Relaxed structures: P6/mmm LaGa2(0001) on Fd-3m C(111)

1 cell of LaGa2(0001) on 3 of C(111), with [2-1-10] along [1-21]; the film is strained by +1.8% and +1.8% in the plane and −2.0% along its normal. The learned potential PET-MAD placed the film on the substrate, for up to three pairs of terminations. DFT then relaxed up to 6 Å on each side of the interface, with the rest of the substrate held and the rest of the film rigid, and the same atoms of each slab alone.

The strained slab of P6/mmm LaGa2(0001) alone (6 Ga and 3 La atoms), relaxed in r2SCAN+rVV10:
9
Lattice="0 4.3586 0 -3.7747 -2.1793 0 0 0 24" pbc="T T F"
La -1.259 2.192 6.79
Ga -2.518 0.011 8.727
Ga 0 0.013 8.74
La -1.259 2.19 11.009
Ga -2.518 0.012 13.146
Ga -0.001 0.012 13.146
La -1.254 2.193 15.296
Ga -2.518 0.005 17.1
Ga -0.001 0.005 17.099

The interface (42 C, 6 Ga, 3 H and 3 La atoms), relaxed in r2SCAN+rVV10:
54
Lattice="0 4.3586 0 -3.7747 -2.1793 0 0 0 40.32" pbc="T T F"
H -3.773 0.726 6.945
H -1.257 0.726 6.945
H -2.515 2.905 6.945
C -3.774 0.726 8.046
C -1.258 0.726 8.046
C -2.516 2.905 8.046
C -3.774 -0.727 8.53
C -2.516 1.452 8.53
C -1.258 3.632 8.53
C -2.516 1.452 10.072
C 0 1.452 10.072
C -1.258 3.632 10.072
C -2.516 0 10.584
C -3.774 2.179 10.584
C -1.258 2.179 10.584
C -2.516 0 12.122
C 0 0 12.122
C -1.258 2.179 12.122
C -2.516 -1.453 12.635
C -1.258 0.726 12.635
C 0 2.906 12.635
C -2.516 -1.453 14.176
C -1.258 0.726 14.176
C 0 2.906 14.176
C -1.258 -0.726 14.69
C -2.516 1.453 14.69
C 0 1.453 14.69
C -1.258 -0.726 16.231
C -2.516 1.453 16.231
C 0 1.453 16.231
C -2.516 0 16.745
C 0 0 16.745
C -1.258 2.179 16.745
C -2.516 0.001 18.293
C -3.774 2.179 18.292
C -1.259 2.179 18.293
C -3.773 0.727 18.793
C -1.259 0.727 18.793
C -2.516 2.904 18.793
C -2.516 -1.452 20.388
C -1.257 0.726 20.391
C -0.001 2.905 20.388
C -2.517 1.453 20.726
C -3.773 -0.726 20.863
C -1.258 3.631 20.863
Ga -3.757 -0.736 22.917
Ga -1.241 3.622 22.917
La -2.508 1.448 24.874
Ga -3.761 -0.735 27.175
Ga -1.245 3.624 27.175
La -2.497 1.445 29.264
Ga -3.762 -0.739 31.559
Ga -1.246 3.619 31.56
La -2.505 1.446 33.417

The strained slab of P6/mmm LaGa2(0001) alone (6 Ga and 3 La atoms), relaxed in r2SCAN+rVV10:
9
Lattice="0 4.3586 0 -3.7747 -2.1793 0 0 0 24" pbc="T T F"
Ga -1.268 -0.718 6.754
Ga -0.015 1.453 6.754
La -2.528 1.457 8.594
Ga -1.272 -0.722 10.87
Ga -0.013 1.457 10.87
La -2.524 1.458 12.959
Ga -1.272 -0.727 15.255
Ga -0.014 1.453 15.254
La -2.531 1.458 17.112
